Relaxed point defects in ZrGe2O6 (Pbcn)

Each is one defect in a periodic cell, named by the atoms that it adds and removes. Nearby atoms may have rearranged, and its site needn't be the most stable one. Unless it was free, the lattice is the bulk crystal's, which may come from another functional.

One O vacancy (Ge32O95Zr16, charge +2), loosely relaxed in r2SCAN:
143
Lattice="0 -10.5018 0 0 -5.2509 9.9298 -13.715 0 0" pbc="T T T"
O -8.103 -10.138 0.167
O -12.492 -7.526 0.17
O -8.097 -4.882 0.163
O -12.486 -2.259 0.192
O -5.704 -8.334 0.34
O -1.141 -5.742 0.32
O -5.701 -3.088 0.34
O -1.143 -0.473 0.376
O -10.439 -8.528 0.808
O -10.145 -5.892 0.792
O -10.433 -3.282 0.813
Ge -2.372 -1.773 0.844
O -10.163 -0.649 0.818
Ge -4.524 -9.64 0.861
Ge -2.338 -7.037 0.857
Ge -4.531 -4.408 0.862
Zr -6.861 -6.736 1.238
Zr -0.008 -4.135 1.221
Zr -6.855 -1.483 1.243
Zr -0.003 -9.364 1.258
Ge -9.198 -9.639 1.605
Ge -11.372 -6.992 1.569
Ge -9.183 -4.369 1.617
Ge -11.369 -1.766 1.644
O -3.569 -11.17 1.674
O -3.267 -8.561 1.673
O -3.564 -5.934 1.673
O -3.297 -3.305 1.667
O -12.564 -5.733 2.14
O -8.005 -3.067 2.145
O -8.033 -8.333 2.155
O -12.549 -10.976 2.289
O -5.618 -10.141 2.319
O -1.212 -7.553 2.312
O -5.61 -4.898 2.317
O -1.254 -2.335 2.273
O -8.074 -5.58 2.647
O -12.483 -3.021 2.637
O -8.129 -10.851 2.653
O -12.421 -8.263 2.701
O -5.706 -7.426 2.817
O -1.162 -4.822 2.807
O -5.692 -2.166 2.819
O -1.121 -10.066 2.865
O -10.359 -7.102 3.234
Ge -4.515 -11.363 3.343
O -10.184 -9.827 3.323
Ge -2.341 -8.751 3.347
Ge -4.525 -6.129 3.342
O -10.121 -4.553 3.299
Ge -2.375 -3.54 3.331
O -10.421 -1.962 3.29
Zr -0.142 -11.81 3.63
Zr -6.858 -9.014 3.722
Zr -0.011 -6.401 3.715
Zr -6.838 -3.754 3.715
O -3.24 -12.452 4.131
Ge -9.19 -11.377 4.116
Ge -11.135 -8.495 4.061
O -3.268 -7.222 4.147
Ge -9.142 -6.032 4.116
Ge -11.376 -3.48 4.101
O -3.559 -9.85 4.161
O -3.581 -4.61 4.16
O -8.009 -12.67 4.636
O -8.024 -7.397 4.631
O -12.559 -4.799 4.633
O -5.611 -10.87 4.797
O -1.224 -8.266 4.811
O -5.621 -5.621 4.798
O -1.242 -3.019 4.776
O -12.467 -12.701 5.07
O -8.102 -10.139 5.129
O -12.457 -7.653 5.121
O -8.087 -4.857 5.153
O -1.049 -10.977 5.296
O -5.702 -8.339 5.3
O -1.149 -5.735 5.303
O -5.685 -3.082 5.297
Ge -2.335 -12.277 5.821
O -10.176 -11.139 5.755
Ge -4.525 -9.648 5.821
O -10.402 -8.534 5.782
Ge -2.36 -7.016 5.82
O -10.154 -5.915 5.769
Ge -4.524 -4.397 5.829
O -10.455 -3.285 5.785
Zr -6.844 -11.994 6.207
Zr -6.855 -6.735 6.214
Zr -0.017 -4.126 6.209
Zr -0.134 -9.337 6.338
O -3.269 -13.805 6.626
Ge -11.381 -12.263 6.568
O -3.549 -11.165 6.626
Ge -9.172 -9.654 6.598
O -3.282 -8.547 6.632
Ge -11.366 -7.018 6.618
O -3.576 -5.918 6.64
Ge -9.206 -4.379 6.602
O -12.59 -10.907 6.996
O -8.023 -13.579 7.121
O -8.005 -8.34 7.115
O -12.573 -5.732 7.098
O -1.233 -12.76 7.269
O -5.608 -10.151 7.279
O -1.245 -7.534 7.279
O -5.627 -4.887 7.278
O -12.495 -13.465 7.605
O -8.099 -10.877 7.609
O -12.484 -8.233 7.63
O -8.111 -5.612 7.616
O -5.692 -12.679 7.781
O -1.202 -10.034 7.817
O -5.697 -7.418 7.785
O -1.154 -4.8 7.792
O -10.144 -9.828 8.248
Ge -2.346 -13.992 8.308
O -10.466 -12.435 8.259
Ge -4.517 -11.373 8.307
Ge -2.404 -8.71 8.33
O -10.438 -7.206 8.271
Ge -4.536 -6.095 8.307
O -10.156 -4.582 8.259
Zr -6.862 -14.263 8.692
Zr -13.698 -11.663 8.683
Zr -6.849 -9.017 8.694
Zr -0.003 -6.393 8.708
O -3.576 -15.091 9.119
Ge -11.379 -13.987 9.062
O -3.274 -12.467 9.112
Ge -9.198 -11.357 9.065
O -3.586 -9.844 9.125
Ge -11.363 -8.731 9.082
O -3.299 -7.2 9.116
Ge -9.195 -6.109 9.076
O -12.556 -15.296 9.618
O -8.026 -12.666 9.597
O -12.56 -10.053 9.563
O -8.016 -7.413 9.598
O -1.233 -13.506 9.76
O -5.622 -10.873 9.76
O -1.258 -8.238 9.752
O -5.623 -5.609 9.765

One O vacancy (Ge32O95Zr16, charge +1, atomic moments summing to 0.6 μB), loosely relaxed in r2SCAN:
143
Lattice="0 -10.5018 0 0 -5.2509 9.9298 -13.715 0 0" pbc="T T T"
O -8.099 -10.138 0.168
O -12.479 -7.514 0.17
O -8.098 -4.892 0.172
O -12.48 -2.256 0.195
O -5.703 -8.337 0.334
O -1.144 -5.729 0.311
O -5.697 -3.09 0.334
O -1.146 -0.471 0.362
O -10.441 -8.543 0.821
O -10.142 -5.92 0.819
O -10.433 -3.294 0.821
Ge -2.362 -1.774 0.837
O -10.146 -0.662 0.819
Ge -4.521 -9.642 0.857
Ge -2.339 -7.024 0.852
Ge -4.526 -4.405 0.857
Zr -0.007 -9.352 1.246
Zr -6.862 -6.737 1.24
Zr -13.713 -4.128 1.227
Zr -6.851 -1.49 1.244
Ge -9.193 -9.644 1.62
Ge -11.369 -7.024 1.625
Ge -9.196 -4.396 1.63
Ge -11.363 -1.767 1.645
O -3.568 -11.173 1.666
O -3.271 -8.557 1.664
O -3.57 -5.926 1.667
O -3.291 -3.302 1.663
O -8.017 -8.337 2.148
O -12.561 -5.723 2.144
O -8.008 -3.093 2.15
O -12.538 -10.966 2.26
O -5.609 -10.141 2.316
O -1.236 -7.527 2.311
O -5.619 -4.899 2.312
O -1.251 -2.31 2.282
O -12.481 -3.009 2.641
O -8.084 -10.866 2.651
O -12.496 -8.246 2.671
O -8.102 -5.62 2.656
O -1.127 -10.055 2.849
O -5.702 -7.425 2.815
O -1.161 -4.807 2.805
O -5.692 -2.172 2.819
Ge -4.515 -11.365 3.339
O -10.124 -9.847 3.295
Ge -2.34 -8.741 3.339
O -10.448 -7.211 3.315
Ge -4.526 -6.123 3.34
O -10.148 -4.593 3.3
Ge -2.365 -3.525 3.331
O -10.407 -1.979 3.286
Zr -0.11 -11.769 3.639
Zr -6.859 -9.021 3.723
Zr -13.712 -6.395 3.724
Zr -6.856 -3.774 3.726
O -3.245 -12.45 4.134
Ge -9.185 -11.366 4.101
Ge -11.34 -8.719 4.125
O -3.274 -7.216 4.146
Ge -9.198 -6.107 4.114
Ge -11.373 -3.478 4.102
O -3.559 -9.845 4.154
O -3.584 -4.597 4.153
O -8.012 -12.671 4.634
O -8.022 -7.418 4.635
O -12.566 -4.777 4.638
O -5.608 -10.87 4.796
O -1.227 -8.257 4.797
O -5.62 -5.619 4.797
O -1.236 -3.001 4.775
O -12.456 -12.69 5.072
O -8.092 -10.141 5.138
O -8.103 -4.886 5.138
O -12.509 -7.53 5.174
O -1.052 -10.97 5.29
O -5.699 -8.339 5.296
O -1.16 -5.716 5.298
O -5.694 -3.085 5.297
Ge -2.323 -12.263 5.818
O -10.159 -11.142 5.755
Ge -4.518 -9.643 5.817
O -10.425 -8.523 5.817
Ge -2.351 -7.012 5.817
O -10.152 -5.907 5.783
Ge -4.521 -4.391 5.827
O -10.448 -3.284 5.783
Zr -6.853 -11.987 6.206
Zr -6.86 -6.736 6.207
Zr -0.016 -4.118 6.214
Zr -0.052 -9.316 6.275
O -3.268 -13.797 6.621
Ge -11.371 -12.257 6.566
O -3.547 -11.16 6.624
Ge -9.188 -9.641 6.597
O -3.28 -8.541 6.628
Ge -11.372 -7.005 6.61
O -3.576 -5.915 6.634
Ge -9.203 -4.386 6.592
O -12.566 -10.911 7.017
O -8.018 -13.584 7.111
O -8.006 -8.337 7.116
O -12.562 -5.7 7.124
O -1.231 -12.757 7.27
O -5.606 -10.144 7.276
O -1.235 -7.522 7.268
O -5.622 -4.884 7.278
O -12.486 -13.459 7.605
O -8.101 -10.869 7.614
O -12.486 -8.221 7.645
O -8.105 -5.612 7.618
O -5.694 -12.671 7.777
O -1.163 -10.02 7.78
O -5.701 -7.416 7.781
O -1.158 -4.794 7.792
Ge -2.347 -13.985 8.303
O -10.453 -12.438 8.256
Ge -4.516 -11.365 8.301
O -10.138 -9.828 8.267
Ge -2.371 -8.72 8.31
O -10.439 -7.198 8.277
Ge -4.53 -6.102 8.301
O -10.146 -4.574 8.263
Zr -6.863 -14.265 8.689
Zr -13.687 -11.644 8.675
Zr -6.854 -9.019 8.692
Zr -13.711 -6.392 8.704
O -3.576 -15.089 9.113
Ge -11.374 -13.978 9.07
O -3.278 -12.463 9.109
Ge -9.201 -11.358 9.073
O -3.574 -9.841 9.114
Ge -11.361 -8.725 9.085
O -3.289 -7.203 9.106
Ge -9.194 -6.108 9.078
O -12.556 -15.288 9.616
O -8.022 -12.669 9.593
O -12.556 -10.046 9.571
O -8.013 -7.417 9.598
O -1.236 -13.498 9.756
O -5.618 -10.871 9.756
O -1.248 -8.242 9.751
O -5.619 -5.614 9.762

One Zr vacancy (Ge32O96Zr15, charge -4), loosely relaxed in r2SCAN:
143
Lattice="0 -10.5018 0 0 -5.2509 9.9298 -13.715 0 0" pbc="T T T"
O -12.333 -7.378 0.029
O -8.075 -10.137 0.179
O -8.095 -4.899 0.168
O -12.472 -2.284 0.194
O -1.342 -0.478 0.24
O -5.709 -8.345 0.337
O -5.714 -3.105 0.342
O -1.158 -5.694 0.368
O -10.419 -8.557 0.821
O -10.124 -5.944 0.833
O -10.401 -3.301 0.796
Ge -2.36 -1.776 0.843
O -10.073 -0.706 0.826
Ge -4.503 -9.652 0.85
Ge -2.279 -7.066 0.874
Ge -4.507 -4.415 0.856
Zr -6.857 -6.738 1.241
Zr -0.001 -4.093 1.241
Zr -6.857 -1.484 1.241
Ge -9.212 -9.653 1.631
Ge -11.437 -7.068 1.607
O -3.592 -5.945 1.648
Ge -9.208 -4.417 1.626
Ge -11.355 -1.778 1.638
O -3.643 -11.209 1.655
O -3.297 -8.556 1.66
O -3.313 -3.301 1.686
O -8.006 -8.346 2.145
O -12.558 -5.696 2.113
O -8.001 -3.106 2.14
O -12.374 -10.983 2.24
O -5.64 -10.136 2.303
O -5.619 -4.898 2.314
O -1.243 -2.283 2.287
O -1.382 -7.378 2.451
O -12.428 -3.047 2.616
O -8.083 -10.869 2.664
O -12.488 -8.146 2.7
O -8.077 -5.617 2.661
O -1.256 -10.12 2.849
O -5.712 -7.417 2.822
O -1.136 -4.765 2.827
O -5.716 -2.161 2.827
Ge -4.514 -11.352 3.34
O -10.105 -9.82 3.323
Ge -2.281 -8.77 3.304
O -10.39 -7.207 3.294
Ge -4.491 -6.128 3.341
O -10.123 -4.587 3.307
Ge -2.318 -3.479 3.339
O -10.357 -2.011 3.296
Zr -0.026 -11.45 3.549
Zr -6.862 -9.028 3.722
Zr -13.69 -6.435 3.676
Zr -6.851 -3.779 3.723
O -3.286 -12.453 4.145
Ge -9.205 -11.363 4.115
O -3.616 -9.818 4.14
Ge -11.407 -8.714 4.074
Ge -9.204 -6.112 4.113
O -3.576 -4.58 4.143
Ge -11.391 -3.474 4.1
O -3.341 -7.241 4.21
O -7.997 -12.665 4.633
O -8.001 -7.414 4.633
O -12.546 -4.8 4.609
O -12.542 -10.007 4.67
O -5.637 -10.869 4.792
O -1.251 -8.269 4.827
O -5.619 -5.611 4.79
O -1.265 -3.001 4.805
O -12.468 -12.753 5.1
O -8.09 -10.143 5.146
O -8.091 -4.891 5.141
O -12.481 -7.502 5.152
O -1.131 -10.951 5.343
O -5.723 -8.347 5.309
O -1.157 -5.733 5.271
O -5.699 -3.091 5.297
Ge -2.303 -12.255 5.814
O -10.137 -11.175 5.781
Ge -4.508 -9.641 5.812
O -10.423 -8.53 5.773
Ge -2.316 -7.03 5.826
O -10.126 -5.925 5.799
Ge -4.496 -4.388 5.823
O -10.417 -3.297 5.768
Zr -6.862 -11.979 6.209
Zr -0.009 -9.37 6.224
Zr -6.853 -6.728 6.202
Zr -13.709 -4.119 6.188
O -3.293 -13.781 6.639
Ge -11.4 -12.281 6.585
O -3.591 -11.178 6.613
Ge -9.219 -9.639 6.589
O -3.299 -8.549 6.644
Ge -11.413 -7.004 6.598
O -3.58 -5.925 6.63
Ge -9.208 -4.39 6.6
O -7.992 -13.6 7.102
O -12.56 -10.984 7.14
O -8.016 -8.343 7.114
O -12.586 -5.7 7.069
O -1.235 -12.753 7.26
O -5.625 -10.141 7.27
O -1.249 -7.502 7.311
O -5.626 -4.891 7.265
O -12.465 -13.52 7.583
O -8.097 -10.863 7.621
O -12.451 -8.254 7.606
O -8.079 -5.619 7.62
O -1.174 -4.755 7.742
O -5.716 -12.663 7.78
O -1.17 -10.05 7.804
O -5.72 -7.413 7.78
O -10.374 -12.492 8.2
Ge -2.309 -13.965 8.338
Ge -4.512 -11.362 8.299
O -10.139 -9.83 8.27
Ge -2.325 -8.724 8.311
O -10.429 -7.201 8.266
Ge -4.511 -6.112 8.296
O -10.099 -4.566 8.273
Zr -6.855 -14.279 8.69
Zr -0.025 -11.686 8.736
Zr -6.865 -9.03 8.689
Zr -13.69 -6.201 8.862
O -3.611 -15.072 9.089
Ge -11.435 -14.022 9.106
O -3.325 -12.458 9.117
Ge -9.225 -11.38 9.07
O -3.592 -9.838 9.105
Ge -11.397 -8.73 9.072
O -3.359 -7.263 9.115
Ge -9.201 -6.102 9.071
O -12.461 -15.371 9.561
O -8.004 -12.669 9.59
O -12.578 -10.017 9.586
O -8 -7.414 9.585
O -1.228 -13.396 9.713
O -5.633 -5.617 9.747
O -5.639 -10.867 9.75
O -1.287 -8.297 9.795

One Zr vacancy (Ge32O96Zr15, charge -3, atomic moments summing to 0.9 μB), loosely relaxed in r2SCAN:
143
Lattice="0 -10.5018 0 0 -5.2509 9.9298 -13.715 0 0" pbc="T T T"
O -12.345 -7.392 0.04
O -8.078 -10.136 0.178
O -8.097 -4.897 0.169
O -12.479 -2.283 0.196
O -5.706 -8.342 0.336
O -5.708 -3.101 0.34
O -1.336 -0.46 0.268
O -1.161 -5.683 0.363
Ge -4.508 -9.651 0.849
O -10.43 -8.564 0.826
O -10.126 -5.944 0.833
O -10.414 -3.306 0.803
O -10.076 -0.705 0.824
Ge -2.28 -7.06 0.868
Ge -4.51 -4.417 0.853
Ge -2.37 -1.782 0.853
Zr -6.857 -6.737 1.24
Zr -0.001 -4.094 1.241
Zr -6.857 -1.485 1.24
Ge -9.208 -9.652 1.633
Ge -11.435 -7.062 1.613
O -3.589 -5.945 1.648
Ge -9.205 -4.418 1.628
Ge -11.346 -1.783 1.629
O -3.64 -11.208 1.656
O -3.286 -8.563 1.656
O -3.301 -3.306 1.678
O -8.008 -8.343 2.145
O -12.555 -5.685 2.117
O -8.007 -3.102 2.14
O -12.385 -10.965 2.21
O -5.637 -10.135 2.304
O -5.618 -4.895 2.312
O -1.236 -2.282 2.285
O -1.37 -7.391 2.441
O -12.446 -3.019 2.638
O -8.085 -10.867 2.663
O -12.49 -8.139 2.708
O -8.08 -5.615 2.663
O -5.71 -7.417 2.821
O -1.134 -4.769 2.827
O -5.716 -2.163 2.825
O -1.277 -10.156 2.881
Ge -4.519 -11.355 3.338
O -10.11 -9.82 3.321
Ge -2.304 -8.746 3.307
O -10.394 -7.202 3.3
Ge -4.497 -6.123 3.339
O -10.126 -4.584 3.308
Ge -2.32 -3.485 3.338
O -10.376 -1.997 3.298
Zr -13.682 -11.525 3.578
Zr -6.862 -9.024 3.723
Zr -13.687 -6.431 3.68
Zr -6.855 -3.777 3.722
O -3.285 -12.457 4.138
Ge -9.203 -11.36 4.115
O -3.605 -9.821 4.135
Ge -11.4 -8.709 4.076
Ge -9.201 -6.111 4.117
O -3.573 -4.583 4.143
Ge -11.384 -3.48 4.108
O -3.338 -7.236 4.202
O -8.003 -12.665 4.632
O -8.003 -7.414 4.635
O -12.546 -4.797 4.628
O -12.544 -10.013 4.65
O -5.631 -10.866 4.791
O -1.254 -8.274 4.821
O -5.619 -5.609 4.79
O -1.256 -3.001 4.797
O -12.467 -12.751 5.107
O -8.091 -10.142 5.146
O -8.094 -4.89 5.142
O -12.489 -7.504 5.169
O -1.131 -10.956 5.297
O -5.717 -8.344 5.306
O -1.15 -5.735 5.281
O -5.699 -3.088 5.296
Ge -2.313 -12.258 5.803
O -10.138 -11.172 5.781
Ge -4.509 -9.64 5.812
O -10.43 -8.531 5.779
Ge -2.324 -7.027 5.822
O -10.134 -5.921 5.802
Ge -4.501 -4.387 5.822
O -10.42 -3.293 5.772
Zr -6.863 -11.98 6.207
Zr -13.709 -9.366 6.218
Zr -6.852 -6.729 6.203
Zr -0.008 -4.115 6.194
O -3.286 -13.783 6.633
Ge -11.391 -12.279 6.59
O -3.582 -11.173 6.609
Ge -9.215 -9.639 6.59
O -3.295 -8.545 6.64
Ge -11.404 -7.007 6.609
O -3.578 -5.921 6.63
Ge -9.208 -4.39 6.6
O -7.998 -13.597 7.105
O -12.566 -10.986 7.13
O -8.015 -8.341 7.115
O -12.585 -5.704 7.115
O -1.227 -12.755 7.242
O -5.621 -10.14 7.269
O -1.247 -7.498 7.304
O -5.625 -4.89 7.265
O -12.462 -13.526 7.59
O -8.097 -10.862 7.621
O -12.46 -8.252 7.615
O -8.086 -5.616 7.621
O -5.714 -12.664 7.777
O -1.169 -10.047 7.784
O -5.714 -7.413 7.78
O -1.172 -4.762 7.761
O -10.377 -12.489 8.209
Ge -2.316 -13.96 8.336
Ge -4.515 -11.361 8.294
O -10.143 -9.833 8.269
Ge -2.331 -8.73 8.303
O -10.43 -7.206 8.273
Ge -4.513 -6.108 8.297
O -10.111 -4.57 8.278
Zr -6.854 -14.275 8.689
Zr -0.028 -11.682 8.732
Zr -6.861 -9.028 8.689
Zr -0.03 -6.274 8.833
O -3.606 -15.071 9.092
Ge -11.414 -14 9.105
O -3.32 -12.453 9.111
Ge -9.219 -11.376 9.073
O -3.588 -9.835 9.103
Ge -11.396 -8.736 9.074
O -3.34 -7.248 9.113
Ge -9.196 -6.105 9.074
O -12.446 -15.405 9.539
O -8.006 -12.67 9.591
O -12.581 -10.022 9.585
O -8 -7.416 9.587
O -1.225 -13.389 9.705
O -5.636 -10.865 9.748
O -5.631 -5.615 9.748
O -1.269 -8.269 9.773

One Ge vacancy (Ge31O96Zr16, charge -4), loosely relaxed in r2SCAN:
143
Lattice="0 -10.5018 0 0 -5.2509 9.9298 -13.715 0 0" pbc="T T T"
O -12.426 -7.454 0.108
O -8.106 -10.137 0.183
O -8.068 -4.889 0.184
O -12.48 -2.265 0.198
O -5.699 -8.344 0.317
O -1.164 -5.714 0.323
O -5.698 -3.094 0.322
O -1.168 -0.484 0.293
Ge -4.511 -9.649 0.85
O -10.419 -8.545 0.796
O -10.124 -5.92 0.807
Ge -4.511 -4.393 0.846
O -10.438 -3.296 0.834
Ge -2.323 -1.777 0.84
O -10.125 -0.692 0.823
Ge -2.332 -7.018 0.864
Zr -6.864 -6.728 1.249
Zr -6.862 -1.47 1.242
Zr -13.648 -9.323 1.3
Zr -13.704 -4.12 1.273
Ge -9.207 -4.405 1.624
Ge -11.382 -1.752 1.646
O -3.581 -11.189 1.652
Ge -9.231 -9.641 1.68
O -3.305 -8.543 1.659
Ge -11.36 -7.063 1.695
O -3.587 -5.923 1.655
O -3.293 -3.304 1.665
O -12.594 -10.977 2.104
O -7.973 -8.333 2.116
O -12.53 -5.666 2.133
O -8.011 -3.082 2.128
O -5.592 -10.126 2.313
O -5.616 -4.878 2.313
O -1.254 -2.275 2.304
O -1.317 -7.47 2.358
O -12.618 -8.141 2.553
O -7.966 -10.88 2.668
O -8.064 -5.592 2.662
O -12.482 -2.983 2.67
O -1.198 -10.035 2.781
O -5.703 -7.408 2.812
O -1.147 -4.798 2.819
O -5.699 -2.17 2.81
O -10.4 -7.146 3.224
Ge -4.516 -11.366 3.335
O -10.063 -9.876 3.253
Ge -2.347 -8.731 3.343
Ge -4.519 -6.105 3.339
O -10.091 -4.532 3.31
Ge -2.317 -3.498 3.333
O -10.443 -1.967 3.304
Zr -6.894 -9.036 3.72
Zr -13.568 -6.512 3.734
Zr -6.898 -3.762 3.722
Zr -13.691 -11.613 3.769
O -3.3 -12.478 4.146
Ge -9.241 -11.278 4.076
O -3.593 -9.838 4.141
Ge -9.238 -6.158 4.08
O -3.582 -4.58 4.146
Ge -11.366 -3.489 4.102
O -3.321 -7.215 4.167
O -8.039 -12.647 4.61
O -12.644 -10.209 4.593
O -8 -7.422 4.621
O -12.516 -4.824 4.621
O -5.622 -10.879 4.799
O -1.288 -8.276 4.815
O -5.622 -5.614 4.796
O -1.255 -3.012 4.813
O -8.089 -4.911 5.14
O -12.484 -12.826 5.161
O -8.073 -10.134 5.175
O -1.226 -10.966 5.28
O -5.709 -8.347 5.289
O -12.667 -7.489 5.272
O -1.151 -5.721 5.271
O -5.723 -3.09 5.295
Ge -2.343 -12.274 5.819
O -10.102 -11.197 5.8
Ge -4.519 -9.642 5.818
Ge -2.313 -7.015 5.818
O -10.134 -5.932 5.776
Ge -4.527 -4.388 5.819
O -10.421 -3.308 5.777
O -10.489 -8.56 5.933
Zr -13.524 -9.358 6.051
Zr -6.916 -11.966 6.192
Zr -6.873 -6.737 6.197
Zr -13.685 -4.155 6.185
Ge -11.391 -7.093 6.524
O -3.297 -13.793 6.638
Ge -11.354 -12.279 6.58
O -3.595 -11.181 6.63
Ge -9.247 -9.599 6.593
O -3.296 -8.545 6.633
O -3.582 -5.917 6.621
Ge -9.21 -4.423 6.581
O -8.018 -13.602 7.1
O -12.498 -10.967 7.126
O -7.986 -8.327 7.119
O -12.517 -5.693 7.131
O -1.251 -12.749 7.289
O -5.62 -10.126 7.28
O -1.298 -7.432 7.332
O -5.619 -4.879 7.283
O -12.464 -13.493 7.602
O -8.097 -10.843 7.633
O -8.092 -5.617 7.629
O -1.098 -10.013 7.733
O -12.516 -8.216 7.682
O -5.727 -12.652 7.769
O -5.703 -7.407 7.772
O -1.142 -4.769 7.769
O -10.393 -12.474 8.24
Ge -2.316 -13.982 8.311
Ge -4.522 -11.365 8.295
O -10.119 -9.827 8.327
Ge -2.291 -8.755 8.275
O -10.451 -7.19 8.304
Ge -4.504 -6.119 8.296
O -10.128 -4.573 8.267
Zr -6.879 -14.272 8.691
Zr -13.699 -11.605 8.67
Zr -6.869 -9.021 8.684
Zr -13.681 -6.396 8.684
O -3.569 -15.088 9.105
Ge -11.373 -13.964 9.073
O -3.292 -12.469 9.115
Ge -9.208 -11.351 9.081
O -3.563 -9.845 9.097
Ge -11.383 -8.719 9.082
O -3.31 -7.235 9.124
Ge -9.216 -6.109 9.088
O -12.554 -15.268 9.595
O -8 -12.657 9.583
O -12.565 -10.028 9.602
O -8.004 -7.411 9.592
O -1.238 -13.489 9.78
O -5.61 -10.874 9.759
O -1.246 -8.273 9.768
O -5.617 -5.613 9.752

One Ge vacancy (Ge31O96Zr16, charge -3, atomic moments summing to 0.8 μB), loosely relaxed in r2SCAN:
143
Lattice="0 -10.5018 0 0 -5.2509 9.9298 -13.715 0 0" pbc="T T T"
O -12.439 -7.47 0.127
O -8.113 -10.133 0.183
O -8.071 -4.889 0.187
O -12.483 -2.265 0.212
O -5.7 -8.342 0.317
O -1.157 -5.725 0.309
O -5.69 -3.093 0.322
O -1.158 -0.483 0.311
Ge -4.515 -9.647 0.848
O -10.426 -8.548 0.803
O -10.131 -5.92 0.809
Ge -4.515 -4.399 0.847
O -10.44 -3.296 0.84
Ge -2.334 -1.775 0.83
O -10.133 -0.687 0.821
Ge -2.334 -7.022 0.859
Zr -6.869 -6.727 1.247
Zr -6.86 -1.472 1.245
Zr -13.655 -9.312 1.287
Zr -13.703 -4.13 1.26
Ge -9.205 -4.407 1.63
O -3.572 -11.185 1.654
Ge -9.227 -9.644 1.68
O -3.296 -8.55 1.657
Ge -11.35 -7.072 1.702
O -3.581 -5.924 1.657
O -3.29 -3.304 1.66
Ge -11.375 -1.752 1.653
O -12.587 -10.973 2.15
O -7.982 -8.33 2.118
O -12.54 -5.687 2.129
O -8.011 -3.082 2.13
O -5.582 -10.124 2.316
O -1.304 -7.483 2.348
O -5.615 -4.882 2.312
O -1.258 -2.28 2.295
O -12.612 -8.165 2.59
O -7.955 -10.879 2.669
O -8.068 -5.593 2.665
O -12.494 -2.989 2.669
O -1.169 -10.042 2.809
O -5.703 -7.412 2.809
O -1.151 -4.803 2.805
O -5.691 -2.175 2.81
O -10.414 -7.142 3.238
Ge -4.515 -11.369 3.335
O -10.065 -9.885 3.251
Ge -2.351 -8.734 3.338
Ge -4.525 -6.11 3.338
O -10.101 -4.536 3.308
Ge -2.333 -3.516 3.328
O -10.437 -1.972 3.299
Zr -0.046 -11.689 3.702
Zr -6.894 -9.038 3.717
Zr -13.576 -6.505 3.732
Zr -6.897 -3.765 3.723
O -3.28 -12.472 4.142
Ge -9.231 -11.281 4.072
O -3.576 -9.847 4.147
Ge -9.236 -6.156 4.082
O -3.583 -4.588 4.147
Ge -11.364 -3.481 4.099
O -3.314 -7.218 4.16
O -8.042 -12.649 4.612
O -12.565 -10.188 4.62
O -8.007 -7.425 4.623
O -12.522 -4.815 4.624
O -5.614 -10.881 4.799
O -1.284 -8.283 4.81
O -5.621 -5.617 4.797
O -1.242 -3.009 4.79
O -12.475 -12.771 5.127
O -8.095 -4.909 5.14
O -8.071 -10.134 5.175
O -1.16 -10.981 5.287
O -5.706 -8.346 5.285
O -12.678 -7.52 5.294
O -1.149 -5.725 5.268
O -5.72 -3.087 5.292
Ge -2.332 -12.27 5.819
O -10.106 -11.184 5.792
Ge -4.522 -9.642 5.816
Ge -2.327 -7.008 5.811
O -10.144 -5.922 5.772
Ge -4.531 -4.385 5.819
O -10.433 -3.301 5.779
O -10.479 -8.548 5.947
Zr -6.913 -11.965 6.191
Zr -13.61 -9.275 6.155
Zr -6.875 -6.737 6.198
Zr -13.693 -4.151 6.188
Ge -11.374 -7.089 6.534
O -3.285 -13.795 6.628
Ge -11.351 -12.269 6.571
O -3.575 -11.173 6.627
Ge -9.237 -9.597 6.594
O -3.295 -8.54 6.631
O -3.579 -5.912 6.623
Ge -9.212 -4.418 6.581
O -8.026 -13.595 7.099
O -12.529 -10.938 7.054
O -7.981 -8.327 7.12
O -12.521 -5.696 7.126
O -1.245 -12.753 7.285
O -5.614 -10.128 7.28
O -1.268 -7.47 7.297
O -5.62 -4.875 7.282
O -12.47 -13.473 7.599
O -8.101 -10.842 7.631
O -8.1 -5.615 7.628
O -1.114 -10.007 7.742
O -12.523 -8.209 7.704
O -5.723 -12.654 7.765
O -5.699 -7.406 7.771
O -1.143 -4.781 7.771
O -10.415 -12.456 8.244
Ge -2.321 -13.984 8.307
Ge -4.523 -11.367 8.292
O -10.125 -9.828 8.325
Ge -2.317 -8.744 8.284
O -10.457 -7.187 8.312
Ge -4.514 -6.11 8.295
O -10.136 -4.569 8.264
Zr -6.883 -14.269 8.69
Zr -13.687 -11.616 8.665
Zr -6.865 -9.021 8.688
Zr -13.676 -6.394 8.693
O -3.567 -15.09 9.104
Ge -11.371 -13.961 9.073
O -3.29 -12.47 9.109
Ge -9.21 -11.345 9.085
O -3.563 -9.847 9.099
Ge -11.37 -8.716 9.095
O -3.3 -7.223 9.11
Ge -9.213 -6.108 9.09
O -12.552 -15.272 9.601
O -8.01 -12.658 9.581
O -12.56 -10.04 9.583
O -8.005 -7.412 9.594
O -1.238 -13.495 9.774
O -5.61 -10.876 9.757
O -1.248 -8.268 9.761
O -5.617 -5.614 9.754
